Relaxed point defects in Ca4CN4 (Pnma)

Each is one defect in a periodic cell, named by the atoms that it adds and removes. Nearby atoms may have rearranged, and its site needn't be the most stable one. Unless it was free, the lattice is the bulk crystal's, which may come from another functional.

One C vacancy (C11Ca48N48, charge -4), relaxed in r2SCAN+rVV10:
107
Lattice="0 -10.7188 0 -11.1371 0 0 0 0 -13.7835" pbc="T T T"
Ca -4.388 -9.826 -13.67
Ca -4.362 -6.275 -13.657
Ca -4.361 -2.658 -13.657
N -2.728 -4.467 -13.057
Ca -0.909 -9.826 -12.918
N -2.808 -8.051 -12.931
Ca -0.895 -6.288 -12.936
Ca -0.893 -2.647 -12.935
N -2.808 -0.884 -12.93
N -10.488 -8.035 -12.382
N -10.488 -0.898 -12.382
N -6.323 -9.826 -12.296
N -6.282 -6.215 -12.259
N -10.525 -4.468 -12.324
N -6.283 -2.719 -12.26
Ca -8.93 -9.827 -11.865
Ca -8.905 -6.238 -11.852
Ca -8.908 -2.696 -11.853
C -2.768 -4.466 -11.812
C -2.655 -8.04 -11.693
C -2.654 -0.892 -11.692
Ca -5.986 -8.031 -10.775
Ca -5.985 -0.902 -10.775
Ca -5.847 -4.467 -10.694
N -2.768 -4.466 -10.587
N -2.428 -8.026 -10.495
N -2.426 -0.905 -10.494
N -8.406 -7.99 -10.038
N -8.343 -4.467 -10.031
N -8.407 -0.945 -10.037
Ca -11.129 -8.032 -9.914
Ca -0.172 -4.467 -9.929
Ca -11.128 -0.899 -9.918
Ca -3.421 -9.826 -8.928
C -8.302 -8.022 -8.812
Ca -3.32 -6.287 -8.833
C -8.285 -4.466 -8.802
Ca -3.322 -2.645 -8.835
C -8.302 -0.91 -8.812
N -5.019 -7.972 -8.66
N -5.02 -0.96 -8.662
N -0.115 -9.827 -8.498
N -0.518 -6.223 -8.455
N -0.517 -2.707 -8.456
N -4.881 -4.466 -8.294
Ca -6.233 -9.825 -7.694
N -8.183 -8.035 -7.577
Ca -6.304 -6.331 -7.63
N -8.202 -4.465 -7.563
Ca -6.304 -2.6 -7.631
N -8.182 -0.896 -7.577
Ca -1.229 -8.167 -7.032
Ca -1.231 -0.765 -7.029
Ca -9.874 -6.297 -6.94
Ca -1.188 -4.465 -6.913
Ca -9.875 -2.634 -6.937
Ca -9.743 -9.825 -6.795
N -2.84 -9.823 -6.751
N -2.773 -6.243 -6.231
N -2.773 -2.688 -6.231
Ca -4.651 -4.466 -5.897
Ca -4.215 -8.362 -5.595
Ca -4.209 -0.566 -5.591
N -6.146 -9.826 -5.383
N -10.612 -8.037 -5.382
N -10.498 -4.467 -5.401
N -10.612 -0.893 -5.384
N -6.164 -6.232 -5.256
N -6.164 -2.697 -5.255
C -2.78 -6.192 -4.995
C -2.78 -2.741 -4.995
Ca -7.681 -8.059 -4.902
Ca -7.816 -4.466 -4.91
Ca -7.684 -0.872 -4.902
Ca -0.63 -9.828 -4.167
Ca -10.992 -6.261 -3.935
Ca -10.992 -2.669 -3.939
N -2.885 -6.159 -3.771
N -2.886 -2.774 -3.771
N -3.149 -9.826 -3.624
N -8.503 -6.254 -3.194
N -8.505 -2.673 -3.194
N -8.061 -9.822 -3.135
Ca -5.346 -6.237 -2.972
Ca -5.344 -2.697 -2.97
Ca -5.347 -9.824 -2.937
Ca -2.466 -8.139 -2.118
Ca -2.466 -0.794 -2.118
C -8.451 -6.24 -1.97
Ca -2.301 -4.468 -1.966
C -8.451 -2.692 -1.971
C -8.289 -9.825 -1.938
N -0.731 -9.826 -1.494
N -0.683 -6.24 -1.527
N -4.942 -4.466 -1.459
N -0.684 -2.694 -1.527
N -5.023 -7.979 -1.407
N -5.023 -0.954 -1.407
Ca -10.362 -8.076 -1.044
Ca -10.361 -0.858 -1.043
Ca -10.329 -4.467 -0.946
N -8.536 -9.827 -0.714
N -8.468 -6.227 -0.727
N -8.467 -2.709 -0.728
Ca -6.908 -8.03 -0.07
Ca -6.842 -4.468 -0.064
Ca -6.909 -0.903 -0.071

One C vacancy (C11Ca48N48, charge -3, atomic moments summing to 0.7 μB), loosely relaxed in r2SCAN+rVV10:
107
Lattice="0 -10.7188 0 -11.1371 0 0 0 0 -13.7835" pbc="T T T"
Ca -4.333 -9.826 -13.693
Ca -4.334 -6.273 -13.685
Ca -4.334 -2.66 -13.687
N -2.727 -4.466 -13.057
Ca -0.921 -9.825 -12.924
N -2.793 -8.042 -12.931
Ca -0.9 -6.288 -12.925
Ca -0.9 -2.647 -12.926
N -2.792 -0.892 -12.93
N -10.516 -8.041 -12.365
N -10.516 -0.893 -12.366
N -6.254 -9.828 -12.296
N -6.231 -6.232 -12.26
N -10.527 -4.467 -12.322
N -6.233 -2.7 -12.261
Ca -8.927 -9.826 -11.872
Ca -8.903 -6.254 -11.854
Ca -8.905 -2.681 -11.854
C -2.76 -4.466 -11.813
C -2.686 -8.043 -11.688
C -2.685 -0.89 -11.688
Ca -5.897 -8.038 -10.765
Ca -5.896 -0.895 -10.761
Ca -5.822 -4.467 -10.711
N -2.746 -4.466 -10.588
N -2.512 -8.043 -10.48
N -2.511 -0.89 -10.48
N -8.375 -8.021 -10.087
N -8.375 -0.914 -10.088
N -8.325 -4.467 -10.05
Ca -0.055 -8.036 -9.894
Ca -0.176 -4.469 -9.916
Ca -0.053 -0.893 -9.896
C -8.314 -8.023 -8.86
C -8.314 -0.91 -8.861
Ca -3.37 -9.824 -8.826
Ca -3.307 -6.278 -8.821
C -8.288 -4.466 -8.821
Ca -3.313 -2.656 -8.82
N -4.992 -8.002 -8.544
N -4.992 -0.929 -8.545
N -0.25 -9.827 -8.448
N -0.547 -6.232 -8.432
N -0.547 -2.698 -8.433
N -4.896 -4.469 -8.325
Ca -6.341 -9.826 -7.74
Ca -6.34 -6.313 -7.659
Ca -6.338 -2.62 -7.662
N -8.227 -8.018 -7.622
N -8.222 -4.465 -7.58
N -8.227 -0.913 -7.623
Ca -9.87 -6.283 -6.952
Ca -1.23 -8.133 -6.916
Ca -1.196 -4.466 -6.888
Ca -9.871 -2.648 -6.949
Ca -1.23 -0.799 -6.911
Ca -9.753 -9.825 -6.841
N -2.838 -9.824 -6.586
N -2.794 -6.24 -6.223
N -2.794 -2.693 -6.222
Ca -4.668 -4.465 -5.927
Ca -4.391 -8.276 -5.747
Ca -4.388 -0.656 -5.747
N -6.231 -9.827 -5.43
N -10.534 -8.038 -5.355
N -10.487 -4.466 -5.394
N -10.532 -0.893 -5.356
N -6.171 -6.249 -5.285
N -6.171 -2.68 -5.284
C -2.801 -6.196 -4.985
C -2.801 -2.737 -4.985
Ca -7.759 -8.057 -4.889
Ca -7.817 -4.466 -4.91
Ca -7.763 -0.873 -4.888
Ca -0.487 -9.829 -4.108
Ca -10.955 -6.253 -3.911
Ca -10.955 -2.676 -3.913
N -3.082 -9.824 -3.834
N -2.897 -6.149 -3.762
N -2.898 -2.783 -3.762
N -8.466 -6.235 -3.162
N -8.464 -2.692 -3.162
N -8.048 -9.822 -3.096
Ca -5.336 -9.825 -3.018
Ca -5.363 -6.241 -2.982
Ca -5.362 -2.691 -2.979
Ca -2.423 -8.108 -2.174
Ca -2.425 -0.824 -2.176
Ca -2.299 -4.466 -1.977
C -8.277 -9.825 -1.898
C -8.429 -6.241 -1.938
C -8.429 -2.69 -1.938
N -0.743 -9.827 -1.53
N -4.955 -8.015 -1.466
N -0.683 -6.244 -1.529
N -4.958 -4.467 -1.471
N -0.682 -2.689 -1.529
N -4.956 -0.917 -1.467
Ca -10.359 -8.074 -1.014
Ca -10.358 -0.858 -1.015
Ca -10.318 -4.467 -0.935
N -8.525 -9.827 -0.676
N -8.458 -6.247 -0.695
N -8.458 -2.688 -0.694
Ca -6.851 -8.04 -0.068
Ca -6.85 -0.893 -0.071
Ca -6.828 -4.468 -0.044

One interstitial N atom (C12Ca48N49, charge +1, atomic moments summing to 1.2 μB), relaxed in r2SCAN+rVV10:
109
Lattice="0 -10.7188 0 -11.1371 0 0 0 0 -13.7835" pbc="T T T"
Ca -4.276 -9.835 -13.699
Ca -4.229 -6.253 -13.712
Ca -4.276 -2.672 -13.699
N -2.612 -8.067 -13.076
N -2.611 -4.438 -13.076
N -2.569 -0.894 -13.058
Ca -0.782 -9.792 -13.004
Ca -0.781 -2.714 -13.002
Ca -0.782 -6.254 -12.899
N -10 -0.895 -12.857
N -6.163 -9.815 -12.259
N -10.419 -8.076 -12.307
N -6.096 -6.254 -12.275
N -10.419 -4.431 -12.307
N -6.164 -2.692 -12.26
Ca -8.666 -9.724 -11.786
C -2.702 -8.062 -11.833
Ca -8.803 -6.253 -11.817
C -2.701 -4.445 -11.833
Ca -8.667 -2.784 -11.785
N -10.663 -0.894 -11.784
C -2.712 -0.895 -11.82
Ca -5.675 -8.03 -10.774
Ca -5.675 -4.479 -10.774
Ca -5.694 -0.893 -10.772
N -2.753 -8.05 -10.609
N -2.753 -4.459 -10.609
N -2.839 -0.896 -10.6
N -8.199 -0.894 -10.175
N -8.186 -8.016 -10.081
N -8.185 -4.491 -10.08
Ca -0.245 -8.064 -9.9
Ca -0.244 -4.443 -9.901
Ca -0.453 -0.895 -9.707
C -8.314 -0.895 -8.955
C -8.287 -8.031 -8.859
C -8.287 -4.476 -8.858
Ca -3.347 -9.816 -8.812
Ca -3.306 -6.255 -8.848
Ca -3.348 -2.692 -8.812
N -4.944 -8.041 -8.377
N -0.657 -6.253 -8.442
N -4.943 -4.469 -8.377
N -4.962 -0.895 -8.358
N -0.711 -9.808 -8.346
N -0.711 -2.701 -8.345
Ca -6.468 -9.833 -7.787
Ca -6.449 -6.254 -7.794
Ca -6.467 -2.677 -7.788
N -8.36 -0.896 -7.712
N -8.314 -8.043 -7.617
N -8.314 -4.466 -7.617
Ca -9.93 -9.827 -6.969
Ca -9.92 -6.255 -6.98
Ca -9.93 -2.68 -6.968
Ca -1.293 -8.025 -6.829
Ca -1.295 -4.484 -6.828
Ca -1.314 -0.895 -6.729
N -2.9 -6.254 -6.183
N -2.906 -9.81 -6.148
N -2.907 -2.698 -6.148
Ca -4.743 -8.038 -5.986
Ca -4.743 -4.471 -5.986
Ca -4.75 -0.895 -5.975
N -6.241 -9.826 -5.374
N -10.555 -8.025 -5.415
N -6.23 -6.255 -5.378
N -10.555 -4.483 -5.418
N -6.241 -2.682 -5.374
N -10.554 -0.894 -5.376
C -2.843 -9.818 -4.908
Ca -7.868 -8.035 -4.929
C -2.824 -6.254 -4.942
Ca -7.868 -4.473 -4.928
C -2.843 -2.69 -4.908
Ca -7.88 -0.894 -4.925
Ca -11.017 -9.784 -3.957
Ca -11.017 -2.725 -3.958
Ca -10.959 -6.252 -3.913
N -2.82 -9.83 -3.681
N -2.8 -6.253 -3.716
N -2.819 -2.676 -3.682
N -8.553 -9.848 -3.239
N -8.472 -6.253 -3.175
N -8.555 -2.659 -3.24
Ca -5.322 -9.828 -2.988
Ca -5.313 -6.252 -3
Ca -5.321 -2.681 -2.987
C -8.36 -9.781 -2.029
Ca -2.244 -8.031 -1.972
C -8.368 -6.253 -1.954
Ca -2.243 -4.476 -1.973
C -8.361 -2.726 -2.03
Ca -2.256 -0.893 -1.969
N -0.575 -9.839 -1.542
N -4.854 -8.039 -1.514
N -0.594 -6.253 -1.493
N -4.852 -4.468 -1.514
N -0.577 -2.668 -1.542
N -4.891 -0.894 -1.483
Ca -10.155 -0.895 -1.402
Ca -10.192 -8.032 -0.953
Ca -10.192 -4.474 -0.953
N -8.286 -9.754 -0.791
N -8.284 -2.753 -0.793
N -8.35 -6.253 -0.71
Ca -6.716 -8.01 -0.074
Ca -6.716 -4.497 -0.074
Ca -6.796 -0.894 -0.064

One interstitial N atom (C12Ca48N49, charge +3), loosely relaxed in r2SCAN+rVV10:
109
Lattice="0 -10.7188 0 -11.1371 0 0 0 0 -13.7835" pbc="T T T"
Ca -4.309 -9.827 -13.696
Ca -4.278 -6.251 -13.712
Ca -4.308 -2.678 -13.691
N -2.695 -8.03 -13.054
N -2.693 -4.472 -13.052
N -10.351 -0.894 -13.081
N -2.602 -0.893 -13.052
Ca -0.926 -9.689 -12.999
Ca -0.918 -2.809 -13.002
Ca -0.848 -6.25 -12.879
N -6.194 -9.812 -12.255
N -10.485 -8.087 -12.284
N -6.154 -6.255 -12.285
N -10.482 -4.418 -12.284
N -6.192 -2.694 -12.256
N -10.698 -0.883 -11.949
Ca -8.654 -9.65 -11.829
C -2.758 -8.035 -11.807
Ca -8.816 -6.254 -11.805
C -2.756 -4.467 -11.805
Ca -8.646 -2.862 -11.827
C -2.68 -0.893 -11.805
Ca -5.691 -8.024 -10.762
Ca -5.688 -4.486 -10.766
Ca -5.743 -0.894 -10.776
N -2.772 -8.044 -10.584
N -2.772 -4.462 -10.582
N -2.725 -0.892 -10.581
N -8.499 -0.899 -10.332
N -8.21 -8.015 -10.1
N -8.207 -4.496 -10.098
Ca -0.252 -8.051 -9.883
Ca -0.254 -4.453 -9.881
Ca -0.328 -0.893 -9.687
C -8.466 -0.896 -9.1
C -8.31 -8.027 -8.878
C -8.308 -4.48 -8.876
Ca -3.348 -9.823 -8.816
Ca -3.315 -6.253 -8.825
Ca -3.344 -2.684 -8.816
N -4.967 -8.041 -8.371
N -0.672 -6.254 -8.425
N -4.966 -4.463 -8.37
N -5.001 -0.896 -8.399
N -0.691 -9.823 -8.334
N -0.692 -2.679 -8.333
N -8.407 -0.892 -7.863
Ca -6.501 -9.827 -7.791
Ca -6.478 -6.252 -7.788
Ca -6.502 -2.68 -7.789
N -8.336 -8.036 -7.637
N -8.336 -4.468 -7.635
Ca -9.908 -9.82 -6.954
Ca -9.928 -6.252 -6.982
Ca -9.908 -2.684 -6.957
Ca -1.303 -8.026 -6.82
Ca -1.304 -4.48 -6.823
Ca -1.3 -0.893 -6.731
N -2.919 -6.253 -6.185
N -2.924 -9.827 -6.141
N -2.926 -2.678 -6.145
Ca -4.765 -8.043 -5.988
Ca -4.766 -4.463 -5.984
Ca -4.783 -0.891 -5.993
N -6.282 -9.834 -5.365
N -10.557 -8.022 -5.407
N -6.258 -6.256 -5.372
N -10.56 -4.482 -5.407
N -6.282 -2.669 -5.367
N -10.513 -0.895 -5.326
C -2.838 -9.824 -4.903
Ca -7.899 -8.035 -4.902
C -2.85 -6.253 -4.946
Ca -7.894 -4.47 -4.904
C -2.841 -2.68 -4.906
Ca -7.898 -0.892 -4.83
Ca -11.057 -9.759 -3.97
Ca -11.056 -2.745 -3.967
Ca -10.976 -6.254 -3.905
N -2.782 -9.821 -3.675
N -2.834 -6.253 -3.718
N -2.788 -2.68 -3.679
N -8.489 -6.249 -3.158
N -8.564 -9.825 -3.132
N -8.558 -2.675 -3.131
Ca -5.326 -9.826 -3.001
Ca -5.353 -6.251 -3.019
Ca -5.33 -2.679 -3.006
Ca -2.323 -8.007 -1.988
Ca -2.321 -4.495 -1.989
Ca -2.32 -0.894 -1.954
C -8.395 -9.785 -1.917
C -8.403 -6.252 -1.937
C -8.393 -2.72 -1.915
Ca -10.18 -0.897 -1.579
N -0.599 -9.86 -1.5
N -4.874 -8.039 -1.524
N -0.637 -6.256 -1.478
N -4.873 -4.463 -1.526
N -0.603 -2.655 -1.506
N -4.901 -0.896 -1.492
Ca -10.232 -8.022 -0.939
Ca -10.232 -4.487 -0.94
N -8.367 -9.792 -0.675
N -8.399 -6.255 -0.69
N -8.368 -2.714 -0.673
Ca -6.743 -8.005 -0.094
Ca -6.741 -4.503 -0.092
Ca -6.785 -0.893 -0.075

One interstitial N atom (C12Ca48N49, charge -1), relaxed in r2SCAN+rVV10:
109
Lattice="0 -10.7188 0 -11.1371 0 0 0 0 -13.7835" pbc="T T T"
Ca -4.293 -9.859 -13.696
Ca -4.258 -6.265 -13.69
Ca -4.289 -2.669 -13.698
N -2.621 -8.093 -13.086
N -2.621 -4.438 -13.085
N -2.604 -0.904 -13.063
Ca -0.684 -9.941 -12.921
Ca -0.801 -6.263 -12.876
Ca -0.685 -2.589 -12.922
N -10.03 -0.906 -12.877
N -10.437 -8.055 -12.278
N -10.437 -4.472 -12.278
N -6.144 -9.831 -12.241
N -6.113 -6.264 -12.23
N -6.142 -2.695 -12.244
C -2.705 -8.082 -11.846
Ca -8.843 -6.262 -11.789
C -2.705 -4.439 -11.845
C -2.749 -0.9 -11.826
Ca -8.848 -9.877 -11.699
Ca -8.848 -2.654 -11.698
N -10.642 -0.905 -11.604
Ca -5.731 -8.053 -10.761
Ca -5.73 -4.471 -10.76
Ca -5.655 -0.904 -10.771
N -2.755 -8.054 -10.619
N -2.755 -4.455 -10.618
N -2.936 -0.895 -10.611
N -8.232 -8.037 -10.032
N -8.23 -4.495 -10.033
N -7.995 -0.909 -10.022
Ca -0.259 -8.086 -9.902
Ca -0.259 -4.426 -9.899
Ca -0.534 -0.898 -9.726
Ca -3.306 -6.254 -8.873
Ca -3.339 -9.812 -8.814
C -8.305 -8.042 -8.809
C -8.304 -4.475 -8.81
Ca -3.342 -2.7 -8.814
C -8.223 -0.899 -8.824
N -4.943 -8.041 -8.369
N -0.679 -6.258 -8.433
N -4.945 -4.471 -8.366
N -0.765 -9.787 -8.312
N -0.765 -2.721 -8.308
N -4.915 -0.894 -8.295
Ca -6.45 -9.841 -7.772
Ca -6.447 -6.257 -7.78
Ca -6.45 -2.669 -7.775
N -8.31 -8.044 -7.565
N -8.311 -4.461 -7.566
N -8.346 -0.892 -7.583
Ca -9.973 -9.833 -6.963
Ca -9.947 -6.253 -6.967
Ca -9.971 -2.676 -6.964
Ca -1.311 -8.019 -6.795
Ca -1.31 -4.491 -6.799
Ca -1.357 -0.894 -6.718
N -2.905 -9.789 -6.09
N -2.905 -6.253 -6.135
N -2.905 -2.716 -6.09
Ca -4.741 -8.035 -5.965
Ca -4.738 -4.476 -5.965
Ca -4.726 -0.896 -5.93
N -6.224 -9.822 -5.377
N -10.558 -8.019 -5.401
N -6.231 -6.253 -5.375
N -10.56 -4.491 -5.401
N -6.223 -2.689 -5.378
N -10.602 -0.897 -5.394
Ca -7.875 -0.896 -4.975
Ca -7.865 -8.033 -4.942
C -2.84 -6.258 -4.892
Ca -7.869 -4.474 -4.94
C -2.875 -9.812 -4.847
C -2.874 -2.703 -4.847
Ca -10.994 -9.799 -3.923
Ca -10.949 -6.256 -3.871
Ca -10.993 -2.717 -3.921
N -2.828 -6.264 -3.667
N -2.895 -9.844 -3.623
N -2.894 -2.683 -3.623
N -8.532 -9.849 -3.331
N -8.53 -2.651 -3.329
N -8.445 -6.252 -3.162
Ca -5.341 -6.263 -2.962
Ca -5.381 -9.829 -2.943
Ca -5.382 -2.693 -2.943
C -8.349 -9.769 -2.119
C -8.348 -2.751 -2.119
Ca -2.228 -8.055 -1.917
C -8.371 -6.26 -1.937
Ca -2.224 -4.472 -1.915
Ca -2.215 -0.902 -1.928
N -0.575 -9.835 -1.568
N -0.575 -2.688 -1.569
N -4.904 -8.038 -1.473
N -0.595 -6.267 -1.471
N -4.904 -4.487 -1.475
N -4.965 -0.903 -1.46
Ca -10.106 -0.905 -1.275
N -8.247 -9.727 -0.888
Ca -10.209 -8.069 -0.894
Ca -10.213 -4.46 -0.894
N -8.248 -2.808 -0.888
N -8.366 -6.267 -0.695
Ca -6.765 -8.044 -0.01
Ca -6.765 -4.488 -0.01
Ca -6.882 -0.905 -0.001

One interstitial N atom (C12Ca48N49, charge -2, atomic moments summing to 0.7 μB), relaxed in r2SCAN+rVV10:
109
Lattice="0 -10.7188 0 -11.1371 0 0 0 0 -13.7835" pbc="T T T"
Ca -4.342 -9.801 -13.749
Ca -4.336 -6.141 -13.675
Ca -4.384 -2.702 -13.639
N -2.665 -4.438 -13.222
N -2.732 -8 -13.096
N -2.739 -0.84 -13.1
Ca -0.861 -9.795 -12.85
Ca -0.926 -6.131 -12.793
Ca -0.928 -2.717 -12.845
N -6.196 -9.82 -12.287
N -6.25 -6.24 -12.264
N -10.378 -4.44 -12.344
N -6.489 -2.623 -12.332
N -10.49 -0.851 -12.273
N -10.492 -8.017 -12.235
C -2.754 -8.08 -11.857
C -2.897 -4.295 -11.881
C -2.679 -0.765 -11.861
Ca -8.848 -9.803 -11.803
Ca -8.848 -6.237 -11.805
Ca -8.878 -2.642 -11.778
N -3.749 -3.37 -11.367
N -2.262 -5.002 -10.913
Ca -5.735 -0.942 -10.865
Ca -5.752 -8.039 -10.804
Ca -5.811 -4.387 -10.832
N -2.531 -0.658 -10.652
N -2.717 -8.183 -10.638
N -8.231 -8.03 -10.045
N -8.331 -4.459 -10.014
N -8.28 -0.826 -10.024
Ca -0.215 -8.041 -9.891
Ca -0.148 -4.519 -9.934
Ca -0.153 -0.873 -9.903
Ca -3.266 -2.71 -9.114
Ca -3.217 -6.247 -9.035
Ca -3.265 -9.833 -8.871
C -8.276 -8.045 -8.821
C -8.31 -4.469 -8.789
C -8.295 -0.882 -8.801
N -0.611 -2.697 -8.452
N -4.893 -0.915 -8.452
N -0.583 -9.826 -8.378
N -4.901 -8.057 -8.419
N -0.582 -6.285 -8.37
N -4.862 -4.493 -8.407
Ca -6.389 -9.842 -7.832
Ca -6.369 -6.26 -7.828
Ca -6.367 -2.706 -7.81
N -8.249 -8.058 -7.577
N -8.245 -0.928 -7.558
N -8.233 -4.476 -7.548
Ca -9.901 -2.699 -6.955
Ca -9.882 -9.835 -6.931
Ca -9.877 -6.267 -6.934
Ca -1.272 -4.486 -6.873
Ca -1.255 -0.927 -6.865
Ca -1.228 -8.037 -6.817
N -2.835 -9.85 -6.179
N -2.796 -6.282 -6.078
N -2.785 -2.694 -6.065
Ca -4.666 -8.037 -6.026
Ca -4.636 -4.482 -6.019
Ca -4.659 -0.924 -6.032
N -6.164 -9.841 -5.425
N -10.499 -8.052 -5.356
N -6.164 -6.264 -5.422
N -10.548 -4.471 -5.415
N -6.146 -2.692 -5.426
N -10.544 -0.895 -5.397
Ca -7.8 -8.047 -4.96
Ca -7.786 -4.472 -4.982
Ca -7.793 -0.908 -4.976
C -2.806 -9.824 -4.935
C -2.824 -6.241 -4.834
C -2.814 -2.681 -4.821
Ca -10.939 -9.833 -3.872
Ca -10.933 -6.239 -3.885
Ca -10.962 -2.685 -3.904
N -2.831 -9.79 -3.711
N -2.908 -6.193 -3.614
N -2.894 -2.664 -3.6
N -8.4 -6.248 -3.261
N -8.44 -2.696 -3.343
N -8.399 -9.853 -3.217
Ca -5.344 -9.808 -3.022
Ca -5.388 -6.222 -2.99
Ca -5.374 -2.668 -2.992
C -8.426 -2.651 -2.118
C -8.4 -9.804 -1.991
C -8.394 -6.262 -2.035
Ca -2.264 -7.993 -1.925
Ca -2.269 -0.876 -1.913
Ca -2.261 -4.437 -1.822
N -0.646 -9.792 -1.478
N -4.957 -8.019 -1.529
N -0.596 -6.237 -1.536
N -5.103 -4.439 -1.503
N -0.61 -2.64 -1.51
N -4.972 -0.862 -1.526
Ca -10.266 -4.441 -0.905
N -8.451 -2.614 -0.879
Ca -10.298 -0.878 -0.866
Ca -10.302 -7.987 -0.845
N -8.431 -6.271 -0.793
N -8.445 -9.764 -0.749
Ca -6.809 -8 -0.08
Ca -6.939 -4.431 -0.089
Ca -6.871 -0.867 -0.117

One interstitial Ca atom (C12Ca49N48, charge +2), loosely relaxed in r2SCAN+rVV10:
109
Lattice="0 -10.7188 0 -11.1371 0 0 0 0 -13.7835" pbc="T T T"
Ca -4.279 -9.841 -13.707
Ca -4.275 -6.309 -13.689
Ca -4.29 -2.723 -13.71
N -2.652 -8.114 -13.057
N -2.606 -0.959 -13.073
Ca -0.843 -6.317 -12.954
N -2.674 -4.527 -13.045
Ca -0.806 -9.839 -12.937
Ca -0.82 -2.772 -12.89
N -6.175 -9.79 -12.309
N -10.458 -8.1 -12.343
N -6.198 -6.221 -12.285
N -10.444 -4.54 -12.347
Ca -8.719 -2.914 -12.259
N -6.22 -2.664 -12.317
Ca -8.856 -6.314 -11.932
N -10.39 -1.049 -11.946
C -2.909 -0.893 -11.875
Ca -8.801 -9.794 -11.802
C -2.708 -8.069 -11.813
C -2.734 -4.459 -11.804
Ca -5.817 -8.008 -10.778
Ca -5.803 -4.418 -10.791
Ca -5.744 -0.835 -10.779
N -3.18 -0.814 -10.675
N -2.708 -8.013 -10.589
N -2.743 -4.37 -10.58
N -8.31 -7.742 -10.048
Ca -0.292 -4.536 -9.995
N -8.309 -3.92 -10.013
Ca -0.898 -0.677 -10.036
Ca -0.156 -8.02 -9.923
Ca -9.685 -1.927 -9.857
N -7.936 -0.163 -9.775
Ca -3.34 -6.235 -8.876
Ca -3.415 -9.764 -8.801
C -8.328 -7.945 -8.84
C -8.338 -4.263 -8.826
Ca -3.461 -2.677 -8.828
N -0.421 -2.556 -8.612
C -8.097 -0.572 -8.633
N -0.702 -9.797 -8.452
N -0.632 -6.23 -8.452
N -4.935 -8.007 -8.362
N -4.979 -4.454 -8.393
N -4.953 -0.893 -8.287
Ca -6.454 -6.253 -7.774
Ca -6.385 -9.752 -7.711
Ca -6.446 -2.674 -7.717
N -8.3 -8.114 -7.609
N -8.305 -4.531 -7.62
N -8.305 -1.006 -7.494
Ca -9.946 -9.842 -6.976
Ca -9.91 -6.286 -6.972
Ca -1.279 -8.022 -6.872
Ca -1.249 -4.478 -6.916
Ca -1.251 -0.882 -6.89
Ca -9.896 -2.721 -6.779
N -2.825 -2.687 -6.256
N -2.858 -9.809 -6.189
N -2.849 -6.208 -6.215
Ca -4.71 -4.48 -5.976
Ca -4.697 -8.01 -5.933
Ca -4.695 -0.889 -5.933
N -10.565 -8.073 -5.433
N -6.214 -6.26 -5.374
N -10.61 -4.497 -5.414
N -10.608 -0.913 -5.398
N -6.197 -9.816 -5.318
N -6.203 -2.696 -5.331
C -2.804 -6.258 -4.973
C -2.766 -2.707 -5.013
C -2.795 -9.836 -4.949
Ca -7.863 -8.057 -4.902
Ca -7.819 -4.504 -4.892
Ca -7.824 -0.886 -4.871
Ca -11.001 -9.847 -3.927
Ca -11.009 -6.299 -3.943
Ca -11.072 -2.709 -3.9
N -2.766 -2.728 -3.786
N -2.791 -9.872 -3.722
N -2.829 -6.326 -3.749
N -8.587 -2.685 -3.276
N -8.519 -9.826 -3.17
N -8.518 -6.246 -3.221
Ca -5.299 -9.851 -2.995
Ca -5.299 -6.293 -3.013
Ca -5.259 -2.707 -3.019
C -8.437 -2.715 -2.067
Ca -2.277 -8.085 -1.984
C -8.411 -6.28 -2.002
Ca -2.285 -4.52 -1.989
Ca -2.268 -0.937 -1.974
C -8.424 -9.868 -1.95
N -0.612 -9.898 -1.48
N -4.891 -8.067 -1.501
N -0.64 -6.313 -1.538
N -4.845 -4.504 -1.533
N -0.614 -2.716 -1.47
N -4.85 -0.931 -1.504
Ca -10.237 -8.087 -0.982
Ca -10.276 -4.549 -1.026
Ca -10.265 -0.941 -0.999
N -8.389 -6.301 -0.758
N -8.368 -2.736 -0.824
N -8.419 -9.9 -0.705
Ca -6.724 -4.546 -0.176
Ca -6.789 -8.072 -0.102
Ca -6.746 -0.893 -0.104
